Relaxed structures: Pm-3n W(110) on F-43m TiPtGe(110)

2 cells of W(110) on 3 of TiPtGe(110), with [1-10] along [1-1-2]; the film is strained by +2.1% and +2.1% in the plane and −1.4% along its normal. The learned potential PET-MAD placed the film on the substrate, for up to three pairs of terminations. DFT then relaxed up to 6 Å on each side of the interface, with the rest of the substrate held and the rest of the film rigid, and the same atoms of each slab alone.

The interface (Ge33Pt33Ti33W64), relaxed in r2SCAN+rVV10:
163
Lattice="4.1981 5.937 0 -8.3962 5.937 0 0 0 50.4" pbc="T T F"
Ge -4.197 2.986 7.544
Ge 0.001 2.986 7.544
Ge -4.197 8.923 7.544
Ti -4.196 5.911 7.636
Ti 0.002 5.911 7.636
Ti -4.196 11.848 7.636
Pt -2.098 4.435 7.709
Pt 2.1 4.435 7.709
Pt -2.098 10.372 7.709
Pt -0.002 1.472 9.7
Ti -2.098 2.956 9.665
Ge -6.296 5.959 9.704
Ge -2.098 5.959 9.704
Ge 2.1 5.959 9.704
Pt -4.2 7.409 9.7
Pt -0.002 7.409 9.7
Ti -6.296 8.893 9.665
Ti -2.098 8.893 9.665
Ti 0.001 0.004 11.784
Ge -4.198 2.973 11.784
Ge 0 2.973 11.784
Pt -6.299 4.459 11.769
Pt -2.101 4.459 11.769
Pt 2.098 4.459 11.769
Ti -4.197 5.941 11.784
Ti 0.001 5.941 11.784
Ge -4.198 8.91 11.784
Pt 0 1.484 13.868
Ti -2.099 2.969 13.868
Ti 2.099 2.969 13.868
Ge -6.297 5.937 13.868
Ge -2.099 5.937 13.868
Ge 2.099 5.937 13.868
Pt -4.198 7.421 13.868
Pt 0 7.421 13.868
Ti -2.099 8.905 13.868
Ti 0 0 15.968
Ge -4.198 2.969 15.968
Ge 0 2.969 15.968
Pt -6.297 4.453 15.968
Pt -2.099 4.453 15.968
Pt 2.099 4.453 15.968
Ti -4.198 5.937 15.968
Ti 0 5.937 15.968
Ge -4.198 8.905 15.968
Pt 0 1.484 18.067
Ti -2.099 2.969 18.067
Ti 2.099 2.969 18.067
Ge -6.297 5.937 18.067
Ge -2.099 5.937 18.067
Ge 2.099 5.937 18.067
Pt -4.198 7.421 18.067
Pt 0 7.421 18.067
Ti -2.099 8.905 18.067
Ti 0 0 20.166
Ge -4.198 2.969 20.166
Ge 0 2.969 20.166
Pt -6.297 4.453 20.166
Pt -2.099 4.453 20.166
Pt 2.099 4.453 20.166
Ti -4.198 5.937 20.166
Ti 0 5.937 20.166
Ge -4.198 8.905 20.166
Pt 0 1.484 22.265
Ti -2.099 2.969 22.265
Ti 2.099 2.969 22.265
Ge -6.297 5.937 22.265
Ge -2.099 5.937 22.265
Ge 2.099 5.937 22.265
Pt -4.198 7.421 22.265
Pt 0 7.421 22.265
Ti -2.099 8.905 22.265
Pt -2.084 4.457 24.322
Pt 2.082 4.451 24.324
Ti -4.214 5.885 24.313
Ge -4.195 8.923 24.32
Ge -4.171 2.975 24.394
Ge -0.037 2.965 24.363
Ti 0.012 5.989 24.418
Pt -2.102 10.363 24.402
Ti -4.198 11.861 24.351
Ge -2.036 5.978 26.344
Pt -4.199 7.355 26.296
Ti -6.303 8.803 26.319
Pt -0.023 1.444 26.423
Ge 2.1 5.945 26.393
Pt 0.078 7.561 26.541
Ti -2.066 8.918 26.546
Ge -6.36 5.867 26.581
Ti -2.138 3.216 26.657
Ti -3.963 5.537 28.196
Pt -0.437 5.471 28.219
Pt 2.304 4.387 28.287
Ge -4.179 8.804 28.308
Ge -0.257 2.834 28.45
Pt -2.203 10.409 28.829
Ti -0.007 0.054 28.878
Ti 1.656 7.158 29.033
Ge -0.222 8.86 29.251
W -2.062 4.365 29.984
W -6.153 7.554 29.99
W -3.101 7.173 30.075
W 0.881 4.259 30.324
W -4.632 5.14 30.842
W -0.475 6.57 30.825
W -4.599 9.587 30.785
W -0.486 2.033 30.877
W -3.08 2.828 31.729
W -7.233 5.869 31.668
W -1.994 8.806 31.707
W 2.211 5.856 31.757
W 1.63 2.843 32.646
W -2.555 5.837 32.612
W -4.641 7.362 32.6
W -0.5 4.32 32.653
W -4.117 10.288 33.44
W -0.96 1.387 33.499
W -5.161 4.367 33.458
W 0.063 7.302 33.469
W -2.557 3.6 34.369
W 1.651 5.086 34.357
W -6.739 6.576 34.352
W -2.544 8.069 34.351
W 0.078 2.864 35.245
W -4.12 5.833 35.245
W -0.965 5.844 35.244
W -5.163 8.812 35.244
W 3.758 5.84 36.114
W 1.653 7.319 36.117
W -0.44 8.808 36.114
W -2.545 10.287 36.117
W -2.019 4.349 36.985
W 1.135 4.36 36.986
W -6.217 7.317 36.985
W -3.063 7.329 36.986
W -0.445 2.128 37.87
W -4.643 5.096 37.87
W -0.443 6.581 37.872
W -4.641 9.55 37.872
W -3.058 2.881 38.759
W -7.256 5.849 38.759
W 2.173 5.824 38.76
W -2.025 8.793 38.76
W 1.659 2.869 39.619
W -0.44 4.35 39.622
W -2.539 5.837 39.619
W -4.638 7.318 39.622
W -0.942 1.422 40.484
W -5.14 4.391 40.484
W 0.06 7.284 40.485
W -4.138 10.252 40.485
W -2.515 3.654 41.458
W 1.634 5.054 41.46
W -6.713 6.622 41.458
W -2.564 8.023 41.46
W 0.121 2.934 42.192
W -1.011 5.77 42.19
W -4.077 5.902 42.192
W -5.209 8.738 42.19
W 3.765 5.829 42.88
W 1.67 7.316 42.876
W -0.434 8.797 42.88
W -2.528 10.284 42.876

The strained slab of Pm-3n W(110) alone (W64), relaxed in r2SCAN+rVV10:
64
Lattice="4.1981 5.937 0 -8.3962 5.937 0 0 0 25.92" pbc="T T F"
W 0.922 4.06 6.613
W -1.823 4.63 6.612
W -3.275 7.028 6.613
W -6.02 7.598 6.612
W -0.481 2.073 7.213
W -4.678 5.042 7.212
W -0.418 6.616 7.212
W -4.616 9.585 7.212
W -3.056 2.885 8.097
W 2.157 5.805 8.097
W -7.254 5.853 8.097
W -2.04 8.773 8.097
W 1.649 2.86 9.059
W -0.45 4.344 9.059
W -2.549 5.829 9.059
W -4.648 7.313 9.059
W -0.968 1.383 9.837
W -5.166 4.352 9.837
W 0.071 7.305 9.836
W -4.128 10.273 9.836
W -2.551 3.597 10.752
W 1.653 5.091 10.752
W -6.749 6.565 10.752
W -2.545 8.059 10.752
W 0.072 2.855 11.635
W -4.126 5.823 11.635
W -0.971 5.834 11.634
W -5.169 8.803 11.634
W 3.752 5.831 12.504
W 1.647 7.31 12.507
W -0.446 8.799 12.504
W -2.551 10.278 12.507
W -2.025 4.339 13.375
W 1.129 4.351 13.376
W -6.223 7.308 13.375
W -3.069 7.32 13.376
W -0.451 2.119 14.261
W -4.649 5.087 14.261
W -0.449 6.572 14.262
W -4.647 9.54 14.262
W -3.064 2.872 15.149
W -7.262 5.84 15.149
W 2.167 5.815 15.15
W -2.031 8.784 15.15
W 1.653 2.859 16.009
W -0.446 4.341 16.012
W -2.545 5.828 16.009
W -4.644 7.309 16.012
W -0.948 1.413 16.875
W -5.146 4.381 16.875
W 0.054 7.274 16.875
W -4.144 10.243 16.875
W -2.521 3.645 17.848
W -6.719 6.613 17.848
W 1.628 5.045 17.85
W -2.57 8.014 17.85
W 0.115 2.925 18.582
W -1.018 5.761 18.58
W -4.083 5.893 18.582
W -5.216 8.729 18.58
W 3.758 5.819 19.27
W 1.664 7.306 19.266
W -0.44 8.788 19.27
W -2.534 10.275 19.266

The interface (Ge33Pt33Ti33W64), relaxed in r2SCAN+rVV10:
163
Lattice="4.1981 5.937 0 -8.3962 5.937 0 0 0 50.4" pbc="T T F"
Ge -4.197 2.986 7.293
Ge 0.001 2.986 7.293
Ge -4.197 8.923 7.293
Ti -4.196 5.911 7.385
Ti 0.002 5.911 7.385
Ti -4.196 11.848 7.385
Pt -2.098 4.435 7.458
Pt 2.1 4.435 7.458
Pt -2.098 10.372 7.458
Pt -0.002 1.472 9.449
Ti -2.098 2.956 9.414
Pt -4.2 7.409 9.449
Pt -0.002 7.409 9.449
Ti -6.296 8.893 9.414
Ti -2.098 8.893 9.414
Ge -6.296 5.959 9.453
Ge -2.098 5.959 9.453
Ge 2.1 5.959 9.453
Ti 0.001 0.004 11.533
Ge -4.198 2.973 11.533
Ge 0 2.973 11.533
Pt -6.299 4.459 11.518
Pt -2.101 4.459 11.518
Pt 2.098 4.459 11.518
Ti -4.197 5.941 11.533
Ti 0.001 5.941 11.533
Ge -4.198 8.91 11.533
Pt 0 1.484 13.618
Ti -2.099 2.969 13.618
Ti 2.099 2.969 13.618
Ge -6.297 5.937 13.618
Ge -2.099 5.937 13.618
Ge 2.099 5.937 13.618
Pt -4.198 7.421 13.618
Pt 0 7.421 13.618
Ti -2.099 8.905 13.618
Ti 0 0 15.717
Ge -4.198 2.969 15.717
Ge 0 2.969 15.717
Pt -6.297 4.453 15.717
Pt -2.099 4.453 15.717
Pt 2.099 4.453 15.717
Ti -4.198 5.937 15.717
Ti 0 5.937 15.717
Ge -4.198 8.905 15.717
Pt 0 1.484 17.816
Ti -2.099 2.969 17.816
Ti 2.099 2.969 17.816
Ge -6.297 5.937 17.816
Ge -2.099 5.937 17.816
Ge 2.099 5.937 17.816
Pt -4.198 7.421 17.816
Pt 0 7.421 17.816
Ti -2.099 8.905 17.816
Ti 0 0 19.915
Ge -4.198 2.969 19.915
Ge 0 2.969 19.915
Pt -6.297 4.453 19.915
Pt -2.099 4.453 19.915
Pt 2.099 4.453 19.915
Ti -4.198 5.937 19.915
Ti 0 5.937 19.915
Ge -4.198 8.905 19.915
Pt 0 1.484 22.014
Ti -2.099 2.969 22.014
Ti 2.099 2.969 22.014
Ge -6.297 5.937 22.014
Ge -2.099 5.937 22.014
Ge 2.099 5.937 22.014
Pt -4.198 7.421 22.014
Pt 0 7.421 22.014
Ti -2.099 8.905 22.014
Ti -0.048 5.895 24.047
Ge -4.207 2.998 24.08
Ge -0.005 3.03 24.076
Pt -2.137 4.451 24.104
Pt 2.132 4.456 24.101
Ti -8.33 5.954 24.091
Pt -2.101 10.39 24.108
Ti -4.211 5.962 24.171
Ge -4.192 8.895 24.155
Ge 2.162 6.439 25.727
Pt -0.089 7.422 26.037
Pt 0.063 1.598 26.163
Ge -6.305 5.919 26.24
Ge -2.128 5.915 26.196
Ti -2.153 8.942 26.245
Pt -4.172 7.392 26.324
Ti -6.251 8.827 26.254
Ti -2.091 3.224 26.509
Pt 1.004 4.906 27.031
Ti 3.913 5.768 28.048
Ge -0.201 8.512 28.206
Pt -2.271 10.41 28.262
Ti -3.916 5.622 28.376
Ge 0.02 2.719 28.551
Ti -0.968 5.454 28.587
Ge -5.148 8.197 28.735
Pt -2.407 3.366 29.416
W -2.494 7.783 29.361
W 1.774 4.715 29.469
W 0.192 6.917 30.334
W -4.088 9.954 30.286
W -0.856 1.113 30.367
W -4.945 4.067 30.394
W -2.415 5.536 31.138
W -4.521 6.984 31.102
W 1.745 2.498 31.152
W -0.336 4.042 31.172
W -7.143 5.537 31.937
W -2.949 2.521 32.025
W 2.27 5.461 32.014
W -1.913 8.458 31.967
W -0.349 1.774 32.888
W -4.532 4.773 32.903
W -0.338 6.239 32.896
W -4.524 9.202 32.857
W -6.116 6.989 33.749
W -1.913 4.017 33.771
W 1.236 3.999 33.769
W -2.964 6.992 33.761
W 3.863 5.493 34.625
W 1.755 6.977 34.643
W -0.347 8.467 34.643
W -2.44 9.956 34.624
W 0.173 2.522 35.503
W -4.025 5.49 35.503
W -0.867 5.499 35.503
W -5.066 8.468 35.503
W -2.447 3.269 36.39
W 1.751 4.755 36.388
W -6.645 6.237 36.39
W -2.447 7.724 36.388
W -0.868 1.049 37.275
W -5.066 4.017 37.275
W 0.173 6.976 37.273
W -4.025 9.944 37.273
W 1.758 2.535 38.156
W -0.335 4.022 38.157
W -2.44 5.504 38.156
W -4.533 6.99 38.157
W -2.955 2.55 38.987
W -7.154 5.518 38.987
W 2.254 5.464 39.014
W -1.944 8.432 39.014
W -0.331 1.805 39.875
W -4.529 4.774 39.875
W -0.344 6.239 39.859
W -4.543 9.207 39.859
W -1.898 4.037 40.818
W -6.096 7.005 40.818
W 1.236 4.014 40.931
W -2.962 6.983 40.931
W 3.878 5.513 41.491
W 1.783 6.997 41.489
W -0.32 8.481 41.491
W -2.415 9.965 41.489
W -0.729 5.659 42.288
W -4.927 8.627 42.288
W 0.025 2.282 42.446
W -4.173 5.251 42.446
W -2.392 3.349 43.139
W -6.591 6.317 43.139

The strained slab of Pm-3n W(110) alone (W64), relaxed in r2SCAN+rVV10:
64
Lattice="4.1981 5.937 0 -8.3962 5.937 0 0 0 26.88" pbc="T T F"
W 1.888 4.845 6.648
W -2.316 7.811 6.648
W -0.001 6.714 7.395
W -4.197 9.685 7.394
W -0.484 1.063 7.501
W -4.688 4.036 7.503
W 1.783 2.526 8.267
W -0.268 4.027 8.341
W -2.416 5.492 8.268
W -4.465 6.996 8.341
W -2.957 2.548 8.919
W -7.152 5.517 8.919
W 2.323 5.548 8.994
W -1.876 8.517 8.993
W -0.356 1.822 9.953
W -4.554 4.79 9.955
W -0.355 6.275 9.955
W -4.553 9.243 9.956
W -1.966 4.037 10.806
W 1.226 4.073 10.829
W -6.163 7.006 10.806
W -2.971 7.041 10.83
W 3.857 5.54 11.684
W 1.747 7.031 11.686
W -0.341 8.507 11.684
W -2.451 9.999 11.685
W 0.165 2.555 12.556
W -4.033 5.524 12.556
W -0.875 5.533 12.555
W -5.073 8.501 12.555
W -2.455 3.302 13.442
W 1.743 4.789 13.441
W -6.653 6.271 13.442
W -2.455 7.757 13.441
W -0.876 1.082 14.327
W -5.074 4.05 14.327
W 0.165 7.009 14.326
W -4.033 9.978 14.326
W 1.75 2.569 15.209
W -0.342 4.055 15.21
W -2.448 5.537 15.209
W -4.54 7.024 15.21
W -2.963 2.583 16.039
W -7.161 5.552 16.039
W 2.246 5.497 16.066
W -1.952 8.466 16.066
W -0.339 1.839 16.927
W -4.537 4.807 16.927
W -0.352 6.272 16.911
W -4.55 9.241 16.911
W -1.906 4.071 17.87
W -6.104 7.039 17.87
W 1.228 4.048 17.984
W -2.97 7.016 17.984
W 3.87 5.546 18.543
W 1.775 7.03 18.541
W -0.328 8.514 18.543
W -2.423 9.999 18.541
W -0.737 5.692 19.341
W -4.935 8.661 19.341
W 0.017 2.316 19.498
W -4.181 5.284 19.498
W -2.4 3.382 20.192
W -6.598 6.351 20.192
